Relaxed structures from a DFT study of interstitial H near the interface of GeO2 on Ge(001)

They can include metastable forms and reference structures, such as a clean host or a free molecule. Learned potentials proposed many of the starting structures, and made any amorphous part.

A periodic cell (Ge124H7O63, charge -1), relaxed in r2SCAN:
194
Lattice="11.3532 0 0 0 11.3532 0 0.4811 -0.3806 28.5721" pbc="T T T"
H 4.332 9.285 0.039
O 5.06 4.755 0.096
O 5.77 0.587 0.555
O 3.163 2.834 0.797
O 8.579 8.238 0.765
H 11.144 5.432 1.016
Ge 7.188 1.38 1.309
Ge 2.019 7.45 1.31
Ge 9.751 9.498 1.28
Ge 1.974 1.66 1.429
Ge 4.285 4.02 1.51
Ge 10.187 4.365 1.54
Ge 3.866 9.178 1.473
Ge 7.467 7.125 1.661
Ge 0.19 8.434 2.649
Ge 8.607 11.209 2.632
Ge 2.962 5.643 2.738
Ge 3.066 11.193 2.689
Ge 0.199 2.761 2.754
Ge 5.915 2.796 2.84
Ge 5.748 8.374 2.84
Ge 8.759 5.613 3.028
Ge 10.089 1.274 4.075
Ge 1.54 9.904 4.135
Ge 4.501 1.259 4.159
Ge 1.577 4.209 4.189
Ge 7.206 9.873 4.162
Ge 7.278 4.181 4.309
Ge 4.424 6.92 4.259
Ge 10.237 7.068 4.26
Ge 3.049 2.741 5.53
Ge 2.993 8.444 5.549
Ge 0.14 -0.074 5.58
Ge 8.74 2.709 5.585
Ge 8.705 8.48 5.563
Ge 0.237 5.611 5.675
Ge 5.844 5.566 5.702
Ge 5.881 11.271 5.655
Ge 7.325 1.329 7.041
Ge 1.602 1.351 6.962
Ge 10.14 4.157 7.015
Ge 1.657 7.036 7.05
Ge 7.31 7.043 7.002
Ge 4.431 9.832 7.006
Ge 10.106 9.866 7.033
Ge 4.434 4.121 7.055
Ge 3.017 -0.073 8.388
Ge 5.896 2.736 8.445
Ge 0.226 2.762 8.428
Ge 8.722 5.606 8.401
Ge 0.205 8.44 8.426
Ge 5.885 8.438 8.429
Ge 8.72 -0.075 8.475
Ge 3.055 5.595 8.46
Ge 4.45 1.317 9.824
Ge 7.314 4.199 9.826
Ge 10.153 7.004 9.832
Ge 1.63 9.863 9.837
Ge 10.174 1.343 9.861
Ge 1.633 4.178 9.869
Ge 4.5 7.007 9.868
Ge 7.292 9.851 9.876
Ge 8.763 2.812 11.228
Ge 3.081 8.465 11.248
Ge 0.236 -0.084 11.278
Ge 5.826 -0.099 11.262
Ge 3.08 2.754 11.262
Ge 0.213 5.602 11.266
Ge 5.912 5.578 11.283
Ge 8.752 8.426 11.254
Ge 7.271 1.403 12.548
Ge 1.663 7.034 12.635
Ge 1.697 1.308 12.682
Ge 4.486 4.168 12.718
Ge 10.172 4.188 12.715
Ge 7.338 7.01 12.666
Ge 10.178 9.839 12.693
Ge 4.451 9.86 12.762
Ge 8.667 -0.003 13.917
Ge 0.297 2.732 14.06
Ge 5.935 2.728 14.114
Ge 8.741 5.625 14.116
Ge 3.092 5.661 14.078
Ge 5.894 8.376 14.089
Ge 0.333 8.452 14.117
Ge 2.991 -0.117 14.235
Ge 10.174 1.264 15.358
Ge 7.33 9.9 15.353
Ge 1.692 4.196 15.468
Ge 7.345 4.175 15.539
Ge 10.237 7.012 15.49
Ge 4.558 1.266 15.572
Ge 4.356 7.155 15.592
Ge 1.758 9.68 15.79
Ge 9.238 8.98 16.543
Ge 11.043 10.752 16.661
Ge 9.064 2.917 16.764
Ge 3.418 3.06 16.824
Ge 5.695 5.502 16.78
Ge 11.407 5.348 16.856
Ge 5.868 11.033 16.947
O 10.197 4.136 17.349
O 4.535 4.305 17.461
Ge 2.583 7.786 17.495
H 6.694 0.452 17.982
O 8.49 8.736 18.149
H 0.631 5.817 18.181
O 6.506 6.33 18.154
Ge 4.471 9.346 18.157
O 10.893 0.175 18.296
O 8.569 2.176 18.316
O 2.74 2.32 18.306
O 3.549 10.713 19.33
O 2.268 7.346 19.398
H 2.599 10.395 19.424
O 6.664 3.78 19.484
O 5.494 8.677 19.485
O 10.721 7.547 19.584
Ge 6.364 7.173 19.678
Ge 9.194 8.409 19.703
Ge 8.232 3.023 19.787
O 1.087 9.816 19.815
Ge 2.57 2.897 19.937
Ge 11.005 10.856 19.884
O 0.96 3.519 20.127
Ge 0.95 8.072 20.205
O 3.742 4.141 20.288
O 9.497 4.123 20.296
O 7.914 7.509 20.468
O 9.626 9.939 20.47
Ge 5.438 4.354 20.614
Ge 3.882 0.165 20.933
O 5.638 6.068 20.863
O 11.34 0.814 20.957
O 2.778 1.494 20.987
O 5.543 0.641 21.1
O 8.012 1.861 21.088
Ge 10.991 3.939 21.189
O 11.379 5.512 21.785
Ge 6.511 1.84 21.977
O 0.972 8.069 21.958
O 3.431 10.212 21.976
O 5.785 3.431 22.076
Ge 11.134 1.186 22.644
O 10.756 2.892 22.571
O 5.566 8.305 22.606
Ge 11.673 6.777 22.925
Ge 4.35 9.428 23.233
O 9.902 0.158 23.281
O 3.328 2.776 23.527
O 6.879 1.444 23.62
O 10.161 7.378 23.586
O 1.177 0.975 23.687
O 7.519 6.234 23.819
Ge 5.976 7.077 23.822
H 3.851 3.509 23.874
O 4.513 6.078 24.015
O 1.522 6.29 24.11
O 4.987 10.773 24.144
O 3.153 8.604 24.192
Ge 6.524 0.064 24.613
Ge 2.053 2.207 24.567
O 7.886 10.318 24.623
Ge 9.062 6.574 24.682
Ge 3.073 6.92 24.653
Ge 9.478 -0.301 24.92
O 1.008 3.554 24.924
O 9.972 5.138 25.108
O 5.939 8.183 25.197
O 10.491 9.74 25.462
H 9.439 0.867 25.883
O 2.794 1.482 25.973
Ge 11.218 4.278 26.006
O 8.64 7.565 26.069
O 6.387 0.686 26.246
O 3.058 6.706 26.386
O 1.672 10.179 26.472
Ge 7.003 7.995 26.559
O 10.387 2.96 26.817
O 11.765 7.724 26.918
Ge 11.489 9.44 26.851
Ge 2.628 0.146 27.068
O 0.793 5.111 27.24
O 6.311 6.609 27.351
O 4.175 10.772 27.445
Ge 1.677 6.628 27.492
O 6.879 9.477 27.473
Ge 5.912 10.962 27.533
O 8.164 4.409 27.631
Ge 9.353 3.236 28.223
O 10.736 9.944 28.352
O 1.764 0.668 28.493
O 8.554 1.684 28.5
Ge 6.959 5.405 28.462

A periodic cell (Ge124H7O63, charge +1), relaxed in HSE06:
194
Lattice="11.3532 0 0 0 11.3532 0 0.4811 -0.3806 28.5721" pbc="T T T"
O 5.006 4.846 0.135
H 4.322 9.314 0.069
O 5.808 0.552 0.573
O 8.578 8.238 0.806
O 3.16 2.828 0.852
H 11.164 5.431 1.042
Ge 7.207 1.359 1.327
Ge 2.029 7.429 1.303
Ge 9.766 9.474 1.315
Ge 1.973 1.653 1.465
Ge 4.278 4.03 1.524
Ge 10.189 4.363 1.538
Ge 3.856 9.173 1.502
Ge 7.453 7.117 1.659
Ge 0.189 8.393 2.664
Ge 3.046 11.178 2.728
Ge 8.605 11.187 2.657
Ge 0.177 2.749 2.767
Ge 5.908 2.781 2.837
Ge 2.942 5.632 2.76
Ge 5.734 8.354 2.863
Ge 8.737 5.594 3.027
Ge 10.069 1.26 4.094
Ge 4.486 1.254 4.171
Ge 1.548 4.196 4.203
Ge 1.515 9.873 4.157
Ge 7.185 9.859 4.177
Ge 7.256 4.164 4.317
Ge 4.394 6.908 4.282
Ge 10.212 7.043 4.271
Ge 3.018 2.724 5.538
Ge 8.706 2.687 5.601
Ge 2.957 8.42 5.582
Ge 8.674 8.456 5.571
Ge 0.107 11.251 5.595
Ge 5.81 5.542 5.712
Ge 0.197 5.583 5.691
Ge 5.853 11.254 5.667
Ge 1.566 1.33 6.968
Ge 10.098 4.136 7.032
Ge 7.268 7.024 7.009
Ge 4.395 9.819 7.019
Ge 10.061 9.845 7.047
Ge 7.285 1.312 7.061
Ge 4.393 4.101 7.068
Ge 1.603 7.005 7.077
Ge 2.969 -0.095 8.396
Ge 0.178 2.729 8.436
Ge 8.665 5.581 8.409
Ge 5.837 8.415 8.437
Ge 11.493 8.411 8.448
Ge 8.675 -0.1 8.494
Ge 5.846 2.714 8.464
Ge 3.006 5.562 8.481
Ge 4.391 1.295 9.838
Ge 7.259 4.182 9.841
Ge 1.577 9.836 9.835
Ge 10.123 1.322 9.879
Ge 1.573 4.137 9.887
Ge 4.444 6.988 9.875
Ge 10.068 6.98 9.857
Ge 7.234 9.829 9.888
Ge 8.703 2.792 11.239
Ge 5.772 -0.116 11.272
Ge 11.535 -0.125 11.28
Ge 3.015 2.713 11.289
Ge 5.842 5.558 11.294
Ge 11.488 5.564 11.269
Ge 3.012 8.436 11.251
Ge 8.657 8.397 11.29
Ge 7.202 1.392 12.557
Ge 1.58 7.005 12.624
Ge 1.623 1.258 12.707
Ge 4.416 4.146 12.721
Ge 10.101 4.164 12.735
Ge 7.229 6.984 12.72
Ge 10.108 9.813 12.688
Ge 4.377 9.836 12.754
Ge 8.604 -0.029 13.901
Ge 5.859 2.723 14.119
Ge 11.573 2.69 14.07
Ge 2.949 5.586 14.065
Ge 8.671 5.609 14.141
Ge 5.779 8.388 14.143
Ge 11.571 8.38 14.108
Ge 2.989 -0.12 14.256
Ge 10.071 1.254 15.355
Ge 7.281 9.886 15.353
Ge 1.61 4.124 15.497
Ge 7.267 4.16 15.541
Ge 10.162 6.973 15.545
Ge 4.505 1.285 15.62
Ge 4.294 6.983 15.573
Ge 1.545 9.771 15.697
Ge 9.159 8.957 16.563
Ge 10.887 10.768 16.707
Ge 8.962 2.893 16.757
Ge 5.995 -0.157 16.946
Ge 3.341 3.043 16.894
Ge 11.334 5.283 16.877
Ge 5.654 5.44 16.864
Ge 2.942 8.337 17.2
O 10.096 4.106 17.317
O 4.486 4.263 17.509
H 6.876 0.658 17.89
O 6.406 6.43 18.145
H 0.587 5.672 18.206
O 8.435 8.851 18.19
O 8.467 2.153 18.294
Ge 4.712 9.623 18.317
O 10.853 0.132 18.35
O 2.669 2.357 18.391
O 2.148 7.444 18.588
O 10.732 7.55 19.294
O 3.645 10.782 19.436
O 6.726 3.873 19.527
H 2.71 10.424 19.485
O 5.534 8.713 19.587
Ge 6.396 7.191 19.715
Ge 9.23 8.398 19.663
O 1.19 9.761 19.678
Ge 8.24 3.007 19.783
Ge 1.005 8 19.794
Ge 11.108 10.793 19.912
Ge 2.618 2.957 20.023
O 9.595 4.007 20.186
O 1.077 3.681 20.311
O 3.828 4.168 20.298
O 7.989 7.457 20.424
O 9.789 9.819 20.525
Ge 5.502 4.391 20.681
O 5.665 6.112 20.89
O 11.569 0.685 20.99
Ge 3.934 0.239 21.079
O 2.853 1.569 21.069
O 8.028 1.865 21.086
O 5.588 0.704 21.177
Ge 10.972 3.886 21.245
O 1.252 7.641 21.474
Ge 6.581 1.881 22.05
O 10.992 5.436 21.978
O 3.481 10.252 22.047
O 5.87 3.474 22.121
O 10.733 2.749 22.532
O 5.65 8.374 22.592
Ge 11.278 1.104 22.663
Ge 0.453 6.73 22.762
O 10.099 0.012 23.265
Ge 4.44 9.454 23.282
O 3.417 2.859 23.639
O 10.452 7.517 23.577
O 1.328 1.014 23.687
O 6.961 1.495 23.677
O 7.715 6.403 23.683
O 1.74 6.247 23.832
Ge 6.126 7.139 23.775
H 3.975 3.528 24.045
O 4.689 6.11 23.972
O 5.081 10.821 24.14
O 3.255 8.586 24.202
Ge 2.119 2.259 24.628
Ge 9.246 6.705 24.588
Ge 3.2 6.88 24.576
O 7.966 10.375 24.611
Ge 6.605 0.103 24.657
Ge 9.57 -0.288 24.911
O 0.988 3.546 24.91
O 10.056 5.237 25.076
O 6.056 8.215 25.159
O 10.499 9.763 25.569
H 9.55 0.963 25.765
Ge 11.222 4.304 25.993
O 8.737 7.617 25.998
O 2.814 1.546 26.052
O 6.452 0.681 26.291
O 3.079 6.591 26.287
Ge 7.106 8.006 26.525
O 1.696 10.247 26.46
O 10.355 3.009 26.791
O 0.533 7.749 26.893
Ge 11.562 9.451 26.892
Ge 2.674 0.17 27.096
O 0.804 5.117 27.229
O 6.414 6.605 27.278
Ge 1.742 6.599 27.447
O 4.22 10.78 27.426
O 6.91 9.458 27.466
Ge 5.953 10.941 27.551
O 8.113 4.344 27.682
Ge 9.354 3.223 28.226
Ge 6.948 5.414 28.447
O 10.842 9.895 28.422
O 1.808 0.639 28.531
O 8.616 1.657 28.553

A periodic cell (Ge124H7O63, net moment 1 μB), relaxed in HSE06:
194
Lattice="11.3532 0 0 0 11.3532 0 0.4811 -0.3806 28.5721" pbc="T T T"
O 5.024 4.817 0.135
H 4.306 9.314 0.06
O 5.788 0.575 0.56
O 3.154 2.84 0.842
O 8.576 8.249 0.804
H 11.151 5.441 1.032
Ge 7.189 1.369 1.326
Ge 2.018 7.441 1.316
Ge 9.757 9.491 1.316
Ge 1.966 1.665 1.451
Ge 4.274 4.032 1.528
Ge 10.185 4.374 1.544
Ge 3.851 9.181 1.498
Ge 7.457 7.129 1.665
Ge 0.184 8.414 2.668
Ge 3.045 11.192 2.713
Ge 8.598 11.203 2.654
Ge 0.18 2.761 2.764
Ge 5.904 2.79 2.845
Ge 2.945 5.643 2.759
Ge 5.736 8.369 2.856
Ge 8.742 5.61 3.033
Ge 10.073 1.273 4.088
Ge 4.485 1.26 4.169
Ge 1.555 4.207 4.2
Ge 1.521 9.893 4.15
Ge 7.188 9.87 4.175
Ge 7.261 4.176 4.315
Ge 4.404 6.92 4.274
Ge 10.218 7.058 4.273
Ge 3.027 2.737 5.536
Ge 8.719 2.703 5.594
Ge 2.971 8.439 5.565
Ge 8.683 8.472 5.57
Ge 0.116 11.27 5.59
Ge 0.211 5.6 5.687
Ge 5.822 5.558 5.708
Ge 5.859 11.267 5.663
Ge 1.578 1.344 6.965
Ge 7.3 1.325 7.049
Ge 10.114 4.15 7.025
Ge 7.284 7.036 7.006
Ge 4.407 9.829 7.013
Ge 10.077 9.86 7.04
Ge 4.408 4.115 7.06
Ge 1.627 7.027 7.06
Ge 2.987 -0.08 8.39
Ge 0.197 2.749 8.431
Ge 8.689 5.597 8.403
Ge 0.169 8.43 8.432
Ge 5.857 8.43 8.431
Ge 8.691 -0.083 8.482
Ge 5.867 2.729 8.451
Ge 3.026 5.585 8.464
Ge 4.417 1.309 9.826
Ge 7.282 4.194 9.83
Ge 10.108 6.996 9.838
Ge 1.598 9.853 9.832
Ge 10.143 1.336 9.867
Ge 1.6 4.165 9.87
Ge 4.467 7.001 9.866
Ge 7.259 9.845 9.879
Ge 8.726 2.804 11.229
Ge 3.043 8.454 11.243
Ge 0.204 -0.1 11.272
Ge 5.793 -0.106 11.264
Ge 3.045 2.74 11.263
Ge 5.873 5.572 11.281
Ge 11.523 5.586 11.26
Ge 8.704 8.417 11.264
Ge 7.231 1.398 12.549
Ge 1.618 7.022 12.618
Ge 1.658 1.29 12.679
Ge 4.452 4.157 12.709
Ge 10.132 4.178 12.715
Ge 7.28 7.005 12.68
Ge 10.139 9.832 12.685
Ge 4.406 9.849 12.754
Ge 8.63 -0.014 13.906
Ge 0.255 2.71 14.049
Ge 5.893 2.726 14.112
Ge 3.014 5.617 14.053
Ge 8.698 5.621 14.109
Ge 0.272 8.419 14.098
Ge 5.832 8.386 14.109
Ge 2.986 -0.112 14.233
Ge 10.12 1.266 15.347
Ge 7.298 9.895 15.35
Ge 1.646 4.159 15.463
Ge 7.31 4.169 15.527
Ge 10.193 6.995 15.489
Ge 4.521 1.278 15.591
Ge 4.329 7.042 15.564
Ge 1.633 9.738 15.73
Ge 9.195 8.964 16.538
Ge 10.95 10.761 16.672
Ge 9.022 2.918 16.751
Ge 11.369 5.327 16.836
Ge 5.674 5.455 16.815
Ge 3.365 3.052 16.852
Ge 5.925 11.123 16.945
O 10.157 4.131 17.326
Ge 2.762 8.064 17.313
O 4.51 4.269 17.469
H 6.781 0.565 17.933
H 0.634 5.796 18.138
O 6.448 6.373 18.139
O 8.48 8.763 18.157
Ge 4.584 9.487 18.224
O 10.877 0.137 18.316
O 8.512 2.171 18.283
O 2.67 2.36 18.34
O 2.225 7.354 19.009
O 3.587 10.726 19.385
O 6.697 3.826 19.503
O 10.727 7.515 19.47
O 5.518 8.691 19.514
H 2.646 10.385 19.459
Ge 6.375 7.177 19.683
Ge 9.214 8.384 19.679
O 1.131 9.763 19.74
Ge 8.231 3.003 19.772
Ge 11.059 10.807 19.89
Ge 2.589 2.928 19.978
Ge 0.982 8.008 20.009
O 9.546 4.04 20.233
O 1.03 3.618 20.265
O 3.792 4.142 20.282
O 7.942 7.478 20.436
O 9.704 9.868 20.48
Ge 5.472 4.369 20.64
O 5.645 6.086 20.859
Ge 3.906 0.191 20.998
O 11.469 0.724 20.97
O 2.826 1.528 21.011
O 5.558 0.666 21.134
O 8.007 1.846 21.064
Ge 10.964 3.899 21.235
O 1.135 7.842 21.736
O 11.094 5.46 21.934
Ge 6.542 1.852 22.001
O 3.461 10.232 22.015
O 5.832 3.444 22.084
O 10.721 2.786 22.547
Ge 11.22 1.122 22.647
O 5.603 8.334 22.606
Ge 0.388 6.746 22.872
O 10.04 0.041 23.273
Ge 4.394 9.437 23.262
O 6.915 1.463 23.635
O 3.364 2.854 23.595
O 10.332 7.466 23.638
O 1.274 1.005 23.671
O 7.628 6.335 23.754
Ge 6.055 7.109 23.803
H 3.905 3.551 23.978
O 4.61 6.093 24.007
O 1.646 6.248 23.978
O 5.041 10.788 24.143
O 3.208 8.586 24.2
Ge 6.564 0.088 24.633
Ge 2.083 2.245 24.597
Ge 3.144 6.894 24.625
O 7.928 10.36 24.617
Ge 9.155 6.648 24.652
Ge 9.528 -0.293 24.914
O 0.969 3.535 24.922
O 10 5.19 25.115
O 5.999 8.197 25.18
O 10.47 9.759 25.563
H 9.501 0.942 25.791
O 2.8 1.527 26.011
Ge 11.209 4.291 26.009
O 8.674 7.588 26.049
O 6.413 0.684 26.265
O 3.07 6.651 26.347
Ge 7.044 8.004 26.55
O 1.67 10.241 26.465
O 10.362 2.993 26.822
O 0.49 7.753 26.927
Ge 11.528 9.457 26.894
Ge 2.647 0.175 27.083
O 0.796 5.122 27.23
O 6.354 6.615 27.326
O 4.191 10.793 27.436
Ge 1.712 6.614 27.478
O 6.873 9.472 27.468
Ge 5.924 10.96 27.541
O 8.124 4.373 27.676
Ge 9.344 3.234 28.238
O 10.814 9.923 28.419
O 1.788 0.672 28.512
Ge 6.944 5.417 28.462
O 8.587 1.675 28.55

A periodic cell (Ge124H7O63, charge -1), relaxed in HSE06:
194
Lattice="11.3532 0 0 0 11.3532 0 0.4811 -0.3806 28.5721" pbc="T T T"
H 4.317 9.309 0.032
O 4.99 4.873 0.105
O 5.801 0.568 0.536
O 3.149 2.848 0.816
O 8.567 8.256 0.781
H 11.146 5.447 0.994
Ge 7.199 1.372 1.288
Ge 2.013 7.442 1.261
Ge 9.752 9.494 1.298
Ge 1.956 1.671 1.417
Ge 4.267 4.049 1.494
Ge 10.176 4.38 1.505
Ge 3.842 9.182 1.463
Ge 7.441 7.133 1.63
Ge 0.181 8.407 2.632
Ge 8.589 11.203 2.633
Ge 0.166 2.764 2.732
Ge 2.928 5.649 2.727
Ge 3.032 11.193 2.68
Ge 5.9 2.795 2.8
Ge 5.719 8.368 2.83
Ge 8.727 5.611 2.997
Ge 4.473 1.266 4.13
Ge 10.059 1.275 4.064
Ge 1.508 9.889 4.122
Ge 7.171 9.87 4.147
Ge 1.537 4.21 4.169
Ge 10.204 7.058 4.241
Ge 7.247 4.176 4.285
Ge 4.383 6.92 4.25
Ge 3.008 2.736 5.504
Ge 8.664 8.469 5.541
Ge 8.697 2.7 5.573
Ge 2.949 8.435 5.55
Ge 0.098 11.264 5.564
Ge 5.838 11.267 5.631
Ge 0.188 5.595 5.659
Ge 5.801 5.553 5.681
Ge 1.559 1.342 6.937
Ge 7.273 1.318 7.028
Ge 4.384 4.11 7.037
Ge 10.091 4.147 7.002
Ge 1.597 7.016 7.043
Ge 7.261 7.034 6.979
Ge 4.388 9.83 6.989
Ge 10.053 9.855 7.016
Ge 2.965 -0.082 8.367
Ge 0.17 2.74 8.408
Ge 5.835 2.72 8.432
Ge 8.658 5.589 8.38
Ge 5.832 8.425 8.41
Ge 11.487 8.42 8.415
Ge 8.664 -0.092 8.463
Ge 3 5.575 8.45
Ge 4.384 1.305 9.817
Ge 10.113 1.328 9.848
Ge 7.251 4.184 9.807
Ge 4.441 6.996 9.849
Ge 10.065 6.989 9.826
Ge 1.576 9.844 9.801
Ge 1.57 4.147 9.857
Ge 7.227 9.838 9.865
Ge 11.535 -0.116 11.241
Ge 8.686 2.79 11.209
Ge 11.486 5.575 11.241
Ge 3.018 8.455 11.223
Ge 5.764 -0.11 11.255
Ge 3.006 2.727 11.269
Ge 5.841 5.559 11.264
Ge 8.655 8.401 11.263
Ge 7.193 1.397 12.547
Ge 1.587 7.016 12.588
Ge 1.623 1.254 12.678
Ge 4.421 4.153 12.705
Ge 10.09 4.165 12.693
Ge 7.221 6.991 12.689
Ge 4.374 9.847 12.749
Ge 10.113 9.823 12.652
Ge 8.587 -0.054 13.871
Ge 11.558 2.687 14.022
Ge 2.966 5.617 14.039
Ge 5.821 2.697 14.121
Ge 8.664 5.605 14.1
Ge 0.236 8.4 14.07
Ge 5.795 8.404 14.13
Ge 3.007 -0.085 14.256
Ge 10.052 1.251 15.314
Ge 1.63 4.108 15.421
Ge 7.216 9.956 15.37
Ge 7.251 4.16 15.502
Ge 10.171 6.976 15.48
Ge 4.267 7.051 15.566
Ge 4.596 1.193 15.692
Ge 1.578 9.768 15.675
Ge 9.137 8.96 16.466
Ge 10.892 10.753 16.64
Ge 8.951 2.893 16.733
Ge 3.354 3.015 16.828
Ge 11.354 5.276 16.798
Ge 5.63 5.464 16.802
Ge 6.347 0.091 17.134
O 10.101 4.116 17.248
Ge 3.018 8.457 17.261
O 4.471 4.271 17.432
H 0.611 5.679 18.12
O 6.412 6.394 18.104
O 8.46 8.778 18.105
O 10.835 0.118 18.28
O 8.496 2.174 18.289
O 2.511 2.498 18.305
Ge 4.847 9.823 18.275
O 2.148 7.451 18.538
O 3.929 11.035 19.214
O 10.73 7.462 19.302
O 6.718 3.881 19.504
O 5.538 8.731 19.531
Ge 6.379 7.218 19.643
Ge 9.237 8.35 19.593
Ge 1.005 7.988 19.749
O 1.136 9.722 19.658
Ge 8.231 3.022 19.771
Ge 11.1 10.762 19.834
Ge 2.59 2.971 19.972
O 9.597 4.025 20.164
O 3.834 4.157 20.242
O 1.098 3.762 20.382
O 7.983 7.429 20.358
O 9.762 9.797 20.433
Ge 5.494 4.423 20.643
Ge 3.936 0.238 20.84
O 5.64 6.145 20.833
O 11.485 0.692 20.913
O 2.823 1.567 20.976
O 8.01 1.927 21.111
Ge 10.952 3.895 21.244
O 5.534 0.772 21.284
O 1.257 7.567 21.431
H 7.224 10.176 21.706
H 7.916 10.41 21.848
O 3.49 10.276 21.889
Ge 6.542 1.949 22.055
O 5.878 3.566 22.121
O 10.916 5.398 22.083
O 10.701 2.729 22.51
O 5.632 8.4 22.546
Ge 11.239 1.081 22.586
Ge 0.426 6.735 22.728
Ge 4.405 9.518 23.148
O 10.07 -0.015 23.22
O 1.273 0.994 23.645
O 3.377 2.865 23.579
O 10.437 7.548 23.558
O 6.948 1.558 23.691
O 7.684 6.434 23.663
Ge 6.092 7.179 23.73
O 4.65 6.155 23.946
O 1.692 6.29 23.853
H 3.875 3.595 23.956
O 3.224 8.648 24.092
O 5.051 10.815 24.121
Ge 2.077 2.249 24.55
Ge 9.223 6.734 24.548
Ge 3.169 6.961 24.521
Ge 6.561 0.141 24.611
O 7.935 10.42 24.642
Ge 9.545 -0.246 24.873
O 0.964 3.548 24.865
O 10.016 5.267 25.086
O 6.028 8.235 25.132
O 10.471 9.813 25.565
H 9.564 1.025 25.697
Ge 11.215 4.329 25.945
O 2.777 1.532 25.978
O 8.719 7.649 25.965
O 6.389 0.706 26.258
O 3.058 6.725 26.251
Ge 7.087 8.03 26.482
O 1.69 10.218 26.468
O 10.357 3.038 26.768
O 0.458 7.765 26.924
Ge 11.524 9.475 26.882
Ge 2.647 0.182 27.052
O 0.831 5.134 27.165
O 6.407 6.626 27.249
Ge 1.723 6.641 27.402
O 6.876 9.47 27.445
O 4.186 10.809 27.443
Ge 5.925 10.957 27.514
O 8.091 4.349 27.655
Ge 9.346 3.241 28.193
Ge 6.937 5.434 28.414
O 10.815 9.939 28.413
O 1.777 0.692 28.475
O 8.616 1.669 28.519
